Relaxed crystal structures

La2MgS3 (P-3m1), relaxed in r2SCAN+rVV10:
{"group": "P-3m1", "cell": {"a": 3.964, "c": 10.049}, "sites": [["Mg", "1a", 0, 0, 0], ["S", "2d", "1/3", "2/3", 0.1386], ["La", "2d", "2/3", "1/3", 0.3307], ["S", "1b", 0, 0, 0.5]]}

La2MgNS2 (P-3m1), relaxed in r2SCAN+rVV10:
{"group": "P-3m1", "cell": {"a": 3.809, "c": 9.701}, "sites": [["Mg", "1a", 0, 0, 0], ["S", "2d", "1/3", "2/3", 0.1475], ["La", "2d", "2/3", "1/3", 0.3531], ["N", "1b", 0, 0, 0.5]]}

La3Mg2N4 (R-3m), relaxed in r2SCAN+rVV10:
{"group": "R-3m", "cell": {"a": 3.661, "c": 37.458}, "sites": [["La", "3a", 0, 0, 0], ["La", "6c", 0, 0, 0.4132], ["N", "6c", 0, 0, 0.2896], ["N", "6c", 0, 0, 0.1301], ["Mg", "6c", 0, 0, 0.1887]]}

La3Mg2N4 (R-3m), relaxed in PBEsol:
{"group": "R-3m", "cell": {"a": 3.648, "c": 37.249}, "sites": [["La", "3a", 0, 0, 0], ["La", "6c", 0, 0, 0.413], ["N", "6c", 0, 0, 0.2898], ["N", "6c", 0, 0, 0.1294], ["Mg", "6c", 0, 0, 0.1892]]}

La3Mg2P2S2 (R-3m), relaxed in r2SCAN+rVV10:
{"group": "R-3m", "cell": {"a": 4.204, "c": 41.492}, "sites": [["La", "3a", 0, 0, 0], ["La", "6c", 0, 0, 0.4132], ["S", "6c", 0, 0, 0.2933], ["P", "6c", 0, 0, 0.1256], ["Mg", "6c", 0, 0, 0.1893]]}

La3Mg2P2Se2 (R-3m), relaxed in r2SCAN+rVV10:
{"group": "R-3m", "cell": {"a": 4.268, "c": 42.439}, "sites": [["La", "3a", 0, 0, 0], ["La", "6c", 0, 0, 0.4164], ["Se", "6c", 0, 0, 0.2917], ["P", "6c", 0, 0, 0.1269], ["Mg", "6c", 0, 0, 0.1889]]}

LaP (Fm-3m), relaxed in r2SCAN+rVV10:
{"group": "Fm-3m", "cell": {"a": 6.05}, "sites": [["La", "4a", 0, 0, 0], ["P", "4b", 0.5, 0.5, 0.5]]}

La4Mg2N4S (P-3m1), relaxed in r2SCAN+rVV10:
{"group": "P-3m1", "cell": {"a": 3.717, "c": 16.199}, "sites": [["S", "1a", 0, 0, 0], ["La", "2d", "1/3", "2/3", 0.1227], ["N", "2d", "2/3", "1/3", 0.2138], ["La", "2c", 0, 0, 0.3026], ["N", "2d", "1/3", "2/3", 0.416], ["Mg", "2d", "2/3", "1/3", 0.4496]]}

La4Mg2P3S2 (P-3m1), relaxed in r2SCAN+rVV10:
{"group": "P-3m1", "cell": {"a": 4.221, "c": 17.296}, "sites": [["P", "1a", 0, 0, 0], ["La", "2d", "1/3", "2/3", 0.0984], ["S", "2d", "2/3", "1/3", 0.1974], ["La", "2c", 0, 0, 0.2922], ["P", "2d", "1/3", "2/3", 0.4017], ["Mg", "2d", "2/3", "1/3", 0.4455]]}

La3Mg2As2S2 (R-3m), relaxed in r2SCAN+rVV10:
{"group": "R-3m", "cell": {"a": 4.269, "c": 41.794}, "sites": [["La", "3a", 0, 0, 0], ["La", "6c", 0, 0, 0.4106], ["S", "6c", 0, 0, 0.2942], ["As", "6c", 0, 0, 0.1242], ["Mg", "6c", 0, 0, 0.1896]]}

La6Mg2P3S4 (R-3m), relaxed in r2SCAN+rVV10:
{"group": "R-3m", "cell": {"a": 4.207, "c": 72.034}, "sites": [["P", "3a", 0, 0, 0], ["La", "6c", 0, 0, 0.31], ["S", "6c", 0, 0, 0.3811], ["La", "6c", 0, 0, 0.0715], ["S", "6c", 0, 0, 0.2394], ["La", "6c", 0, 0, 0.4498], ["P", "6c", 0, 0, 0.143], ["Mg", "6c", 0, 0, 0.1797]]}

La8Mg2P3S6 (R-3m), relaxed in r2SCAN+rVV10:
{"group": "R-3m", "cell": {"a": 4.191, "c": 92.454}, "sites": [["P", "3a", 0, 0, 0], ["La", "6c", 0, 0, 0.3516], ["S", "6c", 0, 0, 0.296], ["La", "6c", 0, 0, 0.0555], ["S", "6c", 0, 0, 0.4069], ["La", "6c", 0, 0, 0.2414], ["S", "6c", 0, 0, 0.1098], ["La", "6c", 0, 0, 0.4609], ["P", "6c", 0, 0, 0.1851], ["Mg", "6c", 0, 0, 0.1565]]}

La8Mg2P3S6 (R-3m), relaxed in PBEsol:
{"group": "R-3m", "cell": {"a": 4.155, "c": 91.395}, "sites": [["P", "3a", 0, 0, 0], ["La", "6c", 0, 0, 0.3517], ["S", "6c", 0, 0, 0.2961], ["La", "6c", 0, 0, 0.0554], ["S", "6c", 0, 0, 0.4068], ["La", "6c", 0, 0, 0.2416], ["S", "6c", 0, 0, 0.1096], ["La", "6c", 0, 0, 0.4607], ["P", "6c", 0, 0, 0.1855], ["Mg", "6c", 0, 0, 0.1564]]}

La8Mg2P3S6 (P2/m), relaxed in r2SCAN+rVV10:
{"group": "P2/m", "cell": {"a": 7.263, "b": 4.191, "c": 30.903, "beta": 94.54}, "sites": [["S", "1a", 0, 0, 0], ["S", "1e", 0.5, 0.5, 0], ["La", "2m", 0.355, 0, 0.0559], ["La", "2n", 0.8492, 0.5, 0.0561], ["P", "2m", 0.7034, 0, 0.1106], ["S", "2n", 0.2037, 0.5, 0.1104], ["La", "2m", 0.0524, 0, 0.165], ["La", "2n", 0.5576, 0.5, 0.165], ["S", "2m", 0.4058, 0, 0.2211], ["S", "2n", 0.908, 0.5, 0.221], ["La", "2m", 0.7587, 0, 0.2762], ["La", "2n", 0.2587, 0.5, 0.2766], ["S", "2m", 0.1095, 0, 0.3294], ["S", "2n", 0.6102, 0.5, 0.3293], ["La", "2m", 0.4607, 0, 0.3824], ["La", "2n", 0.9608, 0.5, 0.3825], ["P", "2m", 0.8149, 0, 0.4446], ["P", "2n", 0.315, 0.5, 0.4445], ["Mg", "2m", 0.8435, 0, 0.5306], ["Mg", "2n", 0.3436, 0.5, 0.5305]]}

La8Mg2P3S6 (P-3m1), relaxed in r2SCAN+rVV10:
{"group": "P-3m1", "cell": {"a": 4.147, "c": 33.331}, "sites": [["P", "1a", 0, 0, 0], ["La", "2d", "1/3", "2/3", 0.0514], ["S", "2d", "2/3", "1/3", 0.1048], ["La", "2c", 0, 0, 0.1555], ["S", "2d", "1/3", "2/3", 0.2064], ["La", "2d", "2/3", "1/3", 0.26], ["P", "2c", 0, 0, 0.3117], ["La", "2d", "1/3", "2/3", 0.3614], ["S", "2d", "2/3", "1/3", 0.4184], ["Mg", "2c", 0, 0, 0.4572]]}
